Relaxed point defects in MnMg2F6 (P42/mnm)

Each is one defect in a periodic cell, named by the atoms that it adds and removes. Nearby atoms may have rearranged, and its site needn't be the most stable one. Unless it was free, the lattice is the bulk crystal's, which may come from another functional.

One Mn vacancy (F60Mg20Mn9, net moment 43 μB), relaxed in r2SCAN+rVV10:
89
Lattice="4.6936 0 9.3587 -9.3871 -4.6936 0 23.4678 0 0" pbc="T T T"
Mn -4.739 -4.684 0.011
Mn -0.008 -4.649 0.004
F -3.319 -3.291 0.002
F 1.51 -3.295 0.007
F 6.143 -3.253 0
F 15.601 -3.144 0
F -1.527 -1.55 0.001
F 3.314 -1.48 0.003
F 7.931 -1.442 0.001
Mg 16.379 -2.389 1.544
Mg -2.308 -2.309 1.541
F -5.631 -3.766 1.648
F 8.429 -3.754 1.592
F 3.774 -3.742 1.608
Mg 11.73 -2.355 1.558
Mg 2.353 -2.337 1.57
Mg 7.035 -2.343 1.562
F 5.643 -0.933 1.613
F 10.307 -0.945 1.612
F 15.022 -0.915 1.647
F 19.704 -0.924 1.636
F -0.94 -3.773 1.663
F 13.027 -3.669 1.813
F 1.029 -1.049 1.812
F -3.288 -3.281 3.036
F 17.355 -1.403 3.035
Mg 23.464 -0.006 2.976
Mg -4.679 -4.689 3.139
Mg 4.677 -4.672 3.116
Mg 9.354 -4.688 3.104
F 1.48 -3.369 3.117
F 6.096 -3.273 3.067
F 15.503 -3.271 3.118
F 10.686 -3.226 3.078
F 3.386 -1.463 3.082
F 7.983 -1.416 3.065
F 22.031 -1.44 3.132
F 12.611 -1.318 3.079
Mg 9.407 -0.022 3.128
F -0.88 -3.816 4.687
F 3.809 -3.782 4.703
F 8.465 -3.786 4.662
F 13.155 -3.828 4.671
F 17.88 -3.788 4.677
Mn 11.748 -2.374 4.652
Mn 16.432 -2.364 4.684
Mn -2.351 -2.348 4.68
Mn 2.335 -2.331 4.675
Mn 7.019 -2.321 4.707
F 0.886 -0.907 4.682
F 5.612 -0.866 4.688
F 10.302 -0.908 4.698
F 14.958 -0.914 4.657
F 19.647 -0.879 4.672
Mg 9.36 -4.672 6.231
F -3.264 -3.256 6.228
F 3.264 -1.423 6.242
F 17.287 -1.327 6.24
Mg 14.09 -0.023 6.243
Mg 23.446 -0.006 6.22
F 6.156 -3.377 6.28
F 1.412 -3.291 6.324
F 10.784 -3.279 6.294
F 15.381 -3.233 6.278
F 8.081 -1.469 6.281
F 12.671 -1.422 6.292
F 22.054 -1.414 6.323
Mg 9.413 -0.007 6.255
Mg -4.697 -4.689 6.384
F 17.738 -3.645 7.548
F 5.739 -1.027 7.547
F -0.936 -3.771 7.723
F 3.746 -3.78 7.712
F 8.46 -3.75 7.747
F 13.124 -3.762 7.747
F 19.706 -0.922 7.696
F 24.397 -0.929 7.712
Mg 11.732 -2.351 7.797
Mg 16.414 -2.358 7.789
Mg 21.075 -2.386 7.818
Mg 2.389 -2.306 7.816
Mg 7.037 -2.34 7.801
F 14.993 -0.953 7.75
F 10.338 -0.941 7.767
Mn 23.506 -0.011 9.348
F 15.452 -3.216 9.356
F 17.256 -1.401 9.352
F 22.086 -1.403 9.357
Mn 18.775 -0.046 9.355
